Relaxed crystal structures

K2NaInBi2 (Ibam), relaxed in r2SCAN+rVV10:
{"group": "Ibam", "cell": {"a": 7.159, "b": 16.38, "c": 7.265}, "sites": [["In", "4a", 0, 0, 0.25], ["Na", "4b", 0.5, 0, 0.25], ["K", "8j", 0.2412, 0.3304, 0], ["Bi", "8j", 0.2241, 0.1079, 0]]}

BiInSi2Te6 (R3), relaxed in r2SCAN+rVV10:
{"group": "R3", "cell": {"a": 7.173, "c": 21.767}, "sites": [["Bi", "3a", 0, 0, 0.3333], ["In", "3a", 0, 0, 0.6679], ["Si", "3a", 0, 0, 0.0534], ["Si", "3a", 0, 0, 0.9469], ["Te", "9b", 0.3399, 0.0148, 0.09], ["Te", "9b", 0.6755, 0.0177, 0.911]]}

Zr2Ni2InBi (I-42d), relaxed in r2SCAN+rVV10:
{"group": "I-42d", "cell": {"a": 6.149, "c": 12.324}, "sites": [["In", "4a", 0, 0, 0], ["Bi", "4b", 0, 0, 0.5], ["Zr", "8c", 0, 0, 0.2445], ["Ni", "8d", 0.2505, 0.25, 0.125]]}

Nb2Co2InBi (I-42d), relaxed in r2SCAN+rVV10:
{"group": "I-42d", "cell": {"a": 5.968, "c": 11.952}, "sites": [["In", "4a", 0, 0, 0], ["Bi", "4b", 0, 0, 0.5], ["Nb", "8c", 0, 0, 0.2448], ["Co", "8d", 0.2516, 0.25, 0.125]]}

YZr2Ni3InBi2 (Imm2), relaxed in r2SCAN+rVV10:
{"group": "Imm2", "cell": {"a": 4.401, "b": 13.299, "c": 6.244}, "sites": [["In", "2a", 0, 0, 0], ["Bi", "4d", 0, 0.3297, -0.0056], ["Y", "2a", 0, 0, 0.4965], ["Zr", "4d", 0, 0.3416, 0.4955], ["Ni", "2b", 0, 0.5, 0.2631], ["Ni", "4d", 0, 0.1707, 0.2402]]}

BiInGe2Te6 (R3), relaxed in r2SCAN+rVV10:
{"group": "R3", "cell": {"a": 7.232, "c": 21.694}, "sites": [["Bi", "3a", 0, 0, 0.3333], ["In", "3a", 0, 0, 0.6673], ["Ge", "3a", 0, 0, 0.0555], ["Ge", "3a", 0, 0, 0.9442], ["Te", "9b", 0.3491, 0.0162, 0.0908], ["Te", "9b", 0.6664, 0.0169, 0.9096]]}

BiInSnGeTe6 (R3), relaxed in r2SCAN+rVV10:
{"group": "R3", "cell": {"a": 7.31, "c": 21.913}, "sites": [["Bi", "3a", 0, 0, 0.3333], ["In", "3a", 0, 0, 0.6675], ["Sn", "3a", 0, 0, 0.0608], ["Ge", "3a", 0, 0, 0.9429], ["Te", "9b", 0.3703, 0.0136, 0.0926], ["Te", "9b", 0.6671, 0.0177, 0.9107]]}

BiInSnGeTe6 (P-3), relaxed in r2SCAN+rVV10:
{"group": "P-3", "cell": {"a": 7.311, "c": 14.58}, "sites": [["Bi", "2c", 0, 0, 0.2466], ["In", "2d", "1/3", "2/3", 0.2473], ["Sn", "2d", "2/3", "1/3", 0.3395], ["Ge", "2d", "2/3", "1/3", 0.1621], ["Te", "6g", 0.0384, 0.3475, 0.3856], ["Te", "6g", 0.3348, 0.3515, 0.1127]]}

Th2Ni2InBi (I-42d), relaxed in r2SCAN:
{"group": "I-42d", "cell": {"a": 6.61, "c": 13.249}, "sites": [["In", "4a", 0, 0, 0], ["Bi", "4b", 0, 0, 0.5], ["Th", "8c", 0, 0, 0.2451], ["Ni", "8d", 0.2404, 0.25, 0.125]]}

ThZrNi2InBi (Fdd2), relaxed in r2SCAN:
{"group": "Fdd2", "cell": {"a": 9.129, "b": 9.009, "c": 12.794}, "sites": [["In", "8a", 0, 0, 0.993], ["Bi", "8a", 0, 0, 0.5029], ["Th", "8a", 0, 0, 0.2424], ["Zr", "8a", 0, 0, 0.7533], ["Ni", "16b", 0.2549, 0.0072, 0.1231]]}

Th2Ni2InBi (R3m), relaxed in r2SCAN:
{"group": "R3m", "cell": {"a": 4.666, "c": 23.029}, "sites": [["In", "3a", 0, 0, 0], ["Ni", "3a", 0, 0, 0.1234], ["Th", "3a", 0, 0, 0.2545], ["Bi", "3a", 0, 0, 0.5014], ["Ni", "3a", 0, 0, 0.6287], ["Th", "3a", 0, 0, 0.7466]]}

LaZr6Ni7In3Bi4 (R3), relaxed in r2SCAN:
{"group": "R3", "cell": {"a": 11.713, "c": 10.802}, "sites": [["Bi", "3a", 0, 0, 0], ["Bi", "9b", 0.1403, 0.4217, -0.0024], ["In", "9b", 0.8596, 0.5803, 0.0043], ["Ni", "3a", 0, 0, 0.2427], ["Ni", "9b", 0.1377, 0.4196, 0.2536], ["Ni", "9b", 0.8562, 0.57, 0.2507], ["La", "3a", 0, 0, 0.5081], ["Zr", "9b", 0.1494, 0.4288, 0.4943], ["Zr", "9b", 0.8629, 0.5755, 0.5056]]}

ThZr6Ni7In3PbBi3 (R3), relaxed in r2SCAN:
{"group": "R3", "cell": {"a": 11.7, "c": 10.784}, "sites": [["Pb", "3a", 0, 0, 0.0026], ["Bi", "9b", 0.1376, 0.4207, -0.0022], ["In", "9b", 0.862, 0.5823, 0.0046], ["Ni", "3a", 0, 0, 0.2495], ["Ni", "9b", 0.1408, 0.4249, 0.2525], ["Ni", "9b", 0.8561, 0.5711, 0.2506], ["Th", "3a", 0, 0, 0.5104], ["Zr", "9b", 0.1528, 0.4327, 0.4961], ["Zr", "9b", 0.8604, 0.5732, 0.5043]]}

ThZr6Ni7In3PbBi3 (R3), relaxed in r2SCAN+rVV10:
{"group": "R3", "cell": {"a": 11.656, "c": 10.743}, "sites": [["Pb", "3a", 0, 0, 0.0026], ["Bi", "9b", 0.1376, 0.4207, -0.0022], ["In", "9b", 0.862, 0.5823, 0.0045], ["Ni", "3a", 0, 0, 0.2497], ["Ni", "9b", 0.1407, 0.4249, 0.2524], ["Ni", "9b", 0.856, 0.5711, 0.2507], ["Th", "3a", 0, 0, 0.5103], ["Zr", "9b", 0.1527, 0.4327, 0.4962], ["Zr", "9b", 0.8603, 0.5731, 0.5043]]}
